Relaxed structures from a DFT study of SiCl3N(CH3)2 adsorbed on Si-terminated Mo3Si(110)

They can include metastable forms and reference structures, such as a clean host or a free molecule. Learned potentials proposed many of the starting structures, and made any amorphous part.

A slab (C2Cl3H6Mo48NSi25), relaxed in rev-vdW-DF2 with the first 32 atoms held:
85
Lattice="11.9807 0 0 -3.9936 11.2955 0 0 0 25" pbc="T T F"
Si 5.99 0 6
Si 9.984 1.412 6
Si 1.997 2.824 6
Si 5.99 4.236 6
Si -1.997 5.648 6
Si 1.997 7.06 6
Si 5.99 8.472 6
Si -1.997 9.884 6
Mo 0.499 0.706 6.865
Mo 3.494 0.706 6.865
Mo -0.499 3.53 6.865
Mo 8.486 3.53 6.865
Mo 4.493 6.354 6.865
Mo 7.488 6.354 6.865
Mo 0.499 9.178 6.865
Mo 3.494 9.178 6.865
Mo 7.987 0.706 7.729
Mo 5.99 2.118 7.729
Mo 3.994 3.53 7.729
Mo 1.997 4.942 7.729
Mo 0 6.354 7.729
Mo -1.997 7.766 7.729
Mo 7.987 9.178 7.729
Mo 5.99 10.589 7.729
Mo 1.498 2.118 8.594
Mo 10.483 2.118 8.594
Mo 6.489 4.942 8.594
Mo 9.485 4.942 8.594
Mo 2.496 7.766 8.594
Mo 5.491 7.766 8.594
Mo -1.498 10.589 8.594
Mo 1.498 10.589 8.594
Si 0.009 0.011 9.438
Si 3.985 1.397 9.435
Si 7.996 2.836 9.435
Si -0.012 4.223 9.443
Si 4.002 5.661 9.436
Si 7.979 7.044 9.437
Si 0.005 8.48 9.449
Si 3.983 9.869 9.438
Mo 9.424 0.621 10.319
Mo 6.549 0.787 10.319
Mo 5.433 3.442 10.316
Mo 2.553 3.613 10.312
Mo 1.43 6.276 10.31
Mo -1.434 6.441 10.326
Mo -2.549 9.089 10.313
Mo 6.546 9.263 10.317
Mo 1.998 0.709 11.156
Mo -0.002 2.115 11.162
Mo 9.982 3.527 11.162
Mo 7.986 4.939 11.158
Mo 5.987 6.35 11.158
Mo 3.99 7.763 11.164
Mo 1.992 9.174 11.171
Mo 0.001 10.587 11.164
Mo 4.446 2.052 12.102
Mo 7.537 2.184 12.102
Mo 0.462 4.888 12.105
Mo 3.541 4.999 12.091
Mo 8.433 7.69 12.087
Mo 4.447 10.527 12.104
Mo 7.526 10.658 12.107
Mo -0.443 7.838 12.174
Si 6.032 0.066 12.689
Si 9.938 1.35 12.693
Si 2.044 2.886 12.682
Si 5.947 4.169 12.684
Si -1.956 5.712 12.682
Si 1.972 6.989 12.689
Si 6.04 8.534 12.683
Si -2.064 9.833 12.665
H 3.796 8.825 14.733
H 4.394 6.491 14.775
Cl -0.398 8.205 15.093
H 3.218 5.259 15.31
N 2.519 7.264 15.329
H 2.203 9.366 15.307
C 3.594 6.273 15.502
C 3.011 8.645 15.486
Cl 0.433 4.991 15.678
Si 0.964 6.936 15.993
H 4.022 6.313 16.52
H 3.433 8.808 16.494
Cl 0.867 7.32 18.008

A slab (C2Cl3H6Mo48NSi25), relaxed in rev-vdW-DF2 with the first 32 atoms held:
85
Lattice="11.9807 0 0 -3.9936 11.2955 0 0 0 25" pbc="T T F"
Si 5.99 0 6
Si 9.984 1.412 6
Si 1.997 2.824 6
Si 5.99 4.236 6
Si -1.997 5.648 6
Si 1.997 7.06 6
Si 5.99 8.472 6
Si -1.997 9.884 6
Mo 0.499 0.706 6.865
Mo 3.494 0.706 6.865
Mo -0.499 3.53 6.865
Mo 8.486 3.53 6.865
Mo 4.493 6.354 6.865
Mo 7.488 6.354 6.865
Mo 0.499 9.178 6.865
Mo 3.494 9.178 6.865
Mo 7.987 0.706 7.729
Mo 5.99 2.118 7.729
Mo 3.994 3.53 7.729
Mo 1.997 4.942 7.729
Mo 0 6.354 7.729
Mo -1.997 7.766 7.729
Mo 7.987 9.178 7.729
Mo 5.99 10.589 7.729
Mo 1.498 2.118 8.594
Mo 10.483 2.118 8.594
Mo 6.489 4.942 8.594
Mo 9.485 4.942 8.594
Mo 2.496 7.766 8.594
Mo 5.491 7.766 8.594
Mo -1.498 10.589 8.594
Mo 1.498 10.589 8.594
Si 0.009 0.016 9.437
Si 3.986 1.399 9.436
Si 8 2.837 9.443
Si -0.009 4.224 9.435
Si 4.003 5.662 9.435
Si 7.978 7.049 9.438
Si 0.011 8.486 9.438
Si 3.989 9.876 9.449
Mo 9.422 0.619 10.325
Mo 6.557 0.784 10.31
Mo 5.434 3.447 10.312
Mo 2.554 3.618 10.316
Mo 1.438 6.273 10.319
Mo -1.437 6.439 10.319
Mo -2.553 9.092 10.317
Mo 6.542 9.267 10.313
Mo 2.001 0.71 11.158
Mo 0.002 2.121 11.158
Mo 9.986 3.533 11.162
Mo 7.99 4.945 11.162
Mo 5.99 6.351 11.156
Mo 3.993 7.769 11.164
Mo 2.001 9.182 11.171
Mo 0.004 10.593 11.164
Mo 4.446 2.061 12.091
Mo 7.525 2.172 12.104
Mo 0.45 4.875 12.102
Mo 3.541 5.008 12.102
Mo 8.448 7.697 12.107
Mo -0.454 7.829 12.104
Mo 7.542 10.665 12.087
Mo 4.437 10.518 12.174
Si 6.016 0.072 12.689
Si 9.944 1.348 12.682
Si 2.04 2.891 12.684
Si 5.943 4.174 12.681
Si -1.951 5.71 12.693
Si 1.955 6.994 12.689
Si 6.058 8.523 12.665
Si -2.046 9.822 12.684
H 0.201 9.545 14.734
H 3.6 0.584 14.773
Cl 4.396 10.158 15.095
H 4.779 1.816 15.302
H 1.796 9.004 15.305
N 1.482 11.106 15.325
C 4.402 0.802 15.498
C 0.988 9.726 15.485
Cl 7.565 2.081 15.663
Si 7.03 0.139 15.988
H 3.976 0.765 16.517
H 0.569 9.564 16.494
Cl 3.132 11.062 18.005

A slab (C2Cl3H6Mo48NSi25), relaxed in rev-vdW-DF2 with the first 32 atoms held:
85
Lattice="11.9807 0 0 -3.9936 11.2955 0 0 0 25" pbc="T T F"
Si 5.99 0 6
Si 9.984 1.412 6
Si 1.997 2.824 6
Si 5.99 4.236 6
Si -1.997 5.648 6
Si 1.997 7.06 6
Si 5.99 8.472 6
Si -1.997 9.884 6
Mo 0.499 0.706 6.865
Mo 3.494 0.706 6.865
Mo -0.499 3.53 6.865
Mo 8.486 3.53 6.865
Mo 4.493 6.354 6.865
Mo 7.488 6.354 6.865
Mo 0.499 9.178 6.865
Mo 3.494 9.178 6.865
Mo 7.987 0.706 7.729
Mo 5.99 2.118 7.729
Mo 3.994 3.53 7.729
Mo 1.997 4.942 7.729
Mo 0 6.354 7.729
Mo -1.997 7.766 7.729
Mo 7.987 9.178 7.729
Mo 5.99 10.589 7.729
Mo 1.498 2.118 8.594
Mo 10.483 2.118 8.594
Mo 6.489 4.942 8.594
Mo 9.485 4.942 8.594
Mo 2.496 7.766 8.594
Mo 5.491 7.766 8.594
Mo -1.498 10.589 8.594
Mo 1.498 10.589 8.594
Si 0.01 0.015 9.44
Si 3.983 1.399 9.438
Si 7.997 2.838 9.438
Si -0.009 4.221 9.439
Si 4.003 5.66 9.441
Si 7.978 7.045 9.437
Si 0.009 8.485 9.437
Si 3.984 9.871 9.437
Mo 9.425 0.62 10.32
Mo 6.549 0.792 10.316
Mo 5.43 3.448 10.317
Mo 2.557 3.617 10.323
Mo 1.44 6.269 10.314
Mo -1.436 6.438 10.317
Mo -2.556 9.095 10.316
Mo 6.546 9.26 10.313
Mo 1.997 0.708 11.165
Mo 0.001 2.119 11.166
Mo 9.983 3.527 11.163
Mo 7.988 4.943 11.162
Mo 5.991 6.358 11.166
Mo 3.995 7.767 11.164
Mo 1.998 9.179 11.156
Mo -0.002 10.589 11.162
Mo 4.445 2.054 12.105
Mo 7.537 2.179 12.105
Mo 0.455 4.879 12.105
Mo 3.542 5.013 12.117
Mo 8.439 7.701 12.098
Mo -0.456 7.834 12.103
Mo 4.446 10.52 12.107
Mo 7.522 10.636 12.103
Si 6.03 0.066 12.682
Si 9.94 1.342 12.691
Si 2.043 2.892 12.695
Si 5.952 4.165 12.68
Si -1.949 5.71 12.684
Si 1.941 7.004 12.677
Si 6.029 8.525 12.705
Si -2.044 9.821 12.688
H 8.133 7.555 14.839
H 7.509 9.856 15.119
H 6.976 6.243 15.195
Cl 4.193 5.889 15.526
C 7.328 7.228 15.527
N 6.241 8.215 15.481
Cl 3.307 9.133 15.54
C 6.723 9.56 15.837
H 5.91 10.295 15.771
Si 4.707 7.772 16.138
H 7.766 7.146 16.538
H 7.151 9.576 16.855
Cl 4.745 7.764 18.194

A slab (C2Cl3H6Mo48NSi25), relaxed in rev-vdW-DF2 with the first 32 atoms held:
85
Lattice="11.9807 0 0 -3.9936 11.2955 0 0 0 25" pbc="T T F"
Si 5.99 0 6
Si 9.984 1.412 6
Si 1.997 2.824 6
Si 5.99 4.236 6
Si -1.997 5.648 6
Si 1.997 7.06 6
Si 5.99 8.472 6
Si -1.997 9.884 6
Mo 0.499 0.706 6.865
Mo 3.494 0.706 6.865
Mo -0.499 3.53 6.865
Mo 8.486 3.53 6.865
Mo 4.493 6.354 6.865
Mo 7.488 6.354 6.865
Mo 0.499 9.178 6.865
Mo 3.494 9.178 6.865
Mo 7.987 0.706 7.729
Mo 5.99 2.118 7.729
Mo 3.994 3.53 7.729
Mo 1.997 4.942 7.729
Mo 0 6.354 7.729
Mo -1.997 7.766 7.729
Mo 7.987 9.178 7.729
Mo 5.99 10.589 7.729
Mo 1.498 2.118 8.594
Mo 10.483 2.118 8.594
Mo 6.489 4.942 8.594
Mo 9.485 4.942 8.594
Mo 2.496 7.766 8.594
Mo 5.491 7.766 8.594
Mo -1.498 10.589 8.594
Mo 1.498 10.589 8.594
Si 0.01 0.015 9.44
Si 3.983 1.399 9.438
Si 7.997 2.837 9.438
Si -0.009 4.22 9.439
Si 4.003 5.66 9.441
Si 7.978 7.045 9.437
Si 0.009 8.485 9.437
Si 3.984 9.871 9.437
Mo 9.425 0.619 10.32
Mo 6.549 0.792 10.317
Mo 5.43 3.447 10.316
Mo 2.557 3.617 10.324
Mo 1.44 6.268 10.313
Mo -1.436 6.437 10.316
Mo -2.556 9.095 10.316
Mo 6.547 9.259 10.313
Mo 1.997 0.708 11.165
Mo 0.001 2.118 11.166
Mo 9.983 3.526 11.163
Mo 7.988 4.942 11.161
Mo 5.991 6.357 11.165
Mo 3.995 7.766 11.163
Mo 1.998 9.179 11.156
Mo -0.002 10.589 11.162
Mo 4.445 2.053 12.104
Mo 7.538 2.178 12.105
Mo 0.455 4.878 12.104
Mo 3.542 5.013 12.118
Mo 8.439 7.7 12.097
Mo -0.457 7.834 12.103
Mo 4.447 10.518 12.107
Mo 7.522 10.635 12.104
Si 6.031 0.064 12.682
Si 9.941 1.341 12.692
Si 2.043 2.891 12.695
Si 5.953 4.164 12.679
Si -1.949 5.709 12.683
Si 1.94 7.004 12.676
Si 6.028 8.522 12.705
Si -2.045 9.82 12.688
H 8.107 7.463 14.824
H 6.931 6.163 15.151
H 7.521 9.767 15.151
Cl 4.148 5.836 15.5
C 7.296 7.136 15.504
N 6.225 8.14 15.474
Cl 3.3 9.09 15.545
H 5.926 10.219 15.802
C 6.727 9.471 15.858
Si 4.685 7.709 16.127
H 7.731 7.027 16.514
H 7.149 9.461 16.879
Cl 4.724 7.677 18.184

A slab (C2Cl3H6Mo48NSi25), relaxed in rev-vdW-DF2 with the first 32 atoms held:
85
Lattice="11.9807 0 0 -3.9936 11.2955 0 0 0 25" pbc="T T F"
Si 5.99 0 6
Si 9.984 1.412 6
Si 1.997 2.824 6
Si 5.99 4.236 6
Si -1.997 5.648 6
Si 1.997 7.06 6
Si 5.99 8.472 6
Si -1.997 9.884 6
Mo 0.499 0.706 6.865
Mo 3.494 0.706 6.865
Mo -0.499 3.53 6.865
Mo 8.486 3.53 6.865
Mo 4.493 6.354 6.865
Mo 7.488 6.354 6.865
Mo 0.499 9.178 6.865
Mo 3.494 9.178 6.865
Mo 7.987 0.706 7.729
Mo 5.99 2.118 7.729
Mo 3.994 3.53 7.729
Mo 1.997 4.942 7.729
Mo 0 6.354 7.729
Mo -1.997 7.766 7.729
Mo 7.987 9.178 7.729
Mo 5.99 10.589 7.729
Mo 1.498 2.118 8.594
Mo 10.483 2.118 8.594
Mo 6.489 4.942 8.594
Mo 9.485 4.942 8.594
Mo 2.496 7.766 8.594
Mo 5.491 7.766 8.594
Mo -1.498 10.589 8.594
Mo 1.498 10.589 8.594
Si 0.011 0.013 9.437
Si 3.984 1.398 9.438
Si 7.995 2.837 9.437
Si -0.008 4.223 9.441
Si 4.002 5.662 9.438
Si 7.978 7.047 9.437
Si 0.011 8.486 9.439
Si 3.982 9.869 9.44
Mo 9.426 0.625 10.313
Mo 6.551 0.791 10.32
Mo 5.43 3.445 10.316
Mo 2.553 3.615 10.316
Mo 1.436 6.267 10.324
Mo -1.436 6.437 10.313
Mo -2.554 9.092 10.317
Mo 6.547 9.262 10.316
Mo 1.996 0.705 11.161
Mo -0.003 2.116 11.165
Mo 9.983 3.528 11.163
Mo 7.986 4.941 11.156
Mo 5.99 6.356 11.162
Mo 3.992 7.765 11.165
Mo 1.997 9.177 11.166
Mo 0.003 10.592 11.163
Mo 4.453 2.051 12.105
Mo 7.539 2.185 12.107
Mo 0.448 4.873 12.118
Mo 3.54 5.009 12.104
Mo 8.436 7.703 12.103
Mo -0.454 7.829 12.104
Mo 4.461 10.543 12.104
Mo 7.533 10.656 12.097
Si 6.042 0.065 12.692
Si 9.948 1.36 12.705
Si 2.052 2.883 12.679
Si 5.943 4.176 12.682
Si -1.963 5.721 12.675
Si 1.948 6.993 12.695
Si 6.034 8.538 12.688
Si -2.039 9.818 12.684
H 7.629 11.043 14.83
H 5.259 10.842 15.149
H 0.482 1.287 15.159
C 11.663 0.623 15.508
N 10.362 1.305 15.474
Cl 8.501 3.754 15.541
Cl -0.128 4.025 15.498
H 8.299 0.905 15.794
C 9.269 0.394 15.855
Si 10.262 2.901 16.125
H -0.077 0.249 16.521
H 9.413 0.001 16.877
Cl 10.303 2.876 18.182

A slab (C2Cl3H6Mo48NSi25), relaxed in rev-vdW-DF2 with the first 32 atoms held:
85
Lattice="11.9807 0 0 -3.9936 11.2955 0 0 0 25" pbc="T T F"
Si 5.99 0 6
Si 9.984 1.412 6
Si 1.997 2.824 6
Si 5.99 4.236 6
Si -1.997 5.648 6
Si 1.997 7.06 6
Si 5.99 8.472 6
Si -1.997 9.884 6
Mo 0.499 0.706 6.865
Mo 3.494 0.706 6.865
Mo -0.499 3.53 6.865
Mo 8.486 3.53 6.865
Mo 4.493 6.354 6.865
Mo 7.488 6.354 6.865
Mo 0.499 9.178 6.865
Mo 3.494 9.178 6.865
Mo 7.987 0.706 7.729
Mo 5.99 2.118 7.729
Mo 3.994 3.53 7.729
Mo 1.997 4.942 7.729
Mo 0 6.354 7.729
Mo -1.997 7.766 7.729
Mo 7.987 9.178 7.729
Mo 5.99 10.589 7.729
Mo 1.498 2.118 8.594
Mo 10.483 2.118 8.594
Mo 6.489 4.942 8.594
Mo 9.485 4.942 8.594
Mo 2.496 7.766 8.594
Mo 5.491 7.766 8.594
Mo -1.498 10.589 8.594
Mo 1.498 10.589 8.594
Si 11.972 0.014 9.446
Si 3.992 1.399 9.435
Si 8.003 2.82 9.446
Si -0.005 4.228 9.43
Si 4.003 5.661 9.435
Si 7.976 7.053 9.435
Si 0.01 8.485 9.435
Si 3.994 9.884 9.448
Mo 6.579 0.778 10.308
Mo 5.453 3.431 10.313
Mo 2.554 3.618 10.312
Mo 1.443 6.275 10.317
Mo -1.433 6.437 10.312
Mo -2.576 9.108 10.313
Mo 6.528 9.286 10.308
Mo 9.417 0.609 10.37
Mo 0.017 2.129 11.147
Mo 9.989 3.549 11.147
Mo 5.985 6.349 11.14
Mo -0.001 10.583 11.14
Mo 2 0.706 11.151
Mo 7.987 4.944 11.151
Mo 3.993 7.773 11.172
Mo 2.004 9.179 11.172
Mo 4.428 2.045 12.081
Mo 0.455 4.879 12.102
Mo 3.529 5.002 12.105
Mo 8.44 7.679 12.08
Mo -0.453 7.818 12.105
Mo 7.554 2.287 12.177
Mo 7.627 10.708 12.176
Mo 4.388 10.439 12.302
Si 6.003 0.1 12.628
Si 6.082 8.515 12.627
Si 9.999 1.433 12.677
Si 2.041 2.885 12.688
Si 5.91 4.197 12.675
Si -1.953 5.709 12.688
Si 1.951 6.995 12.694
Si -2.005 9.795 12.675
Cl 7.814 2.415 14.701
N 4.473 10.551 14.745
Cl 7.666 10.998 14.701
Si 9.526 0.76 14.865
H 6.603 0.289 15.073
H 6.072 9.14 15.065
H 4.411 8.481 15.194
H 2.544 9.797 15.192
C 5.056 9.344 15.414
C 3.142 10.693 15.416
H 5.089 9.5 16.506
H 3.279 10.77 16.509
Cl 9.803 1.152 16.91
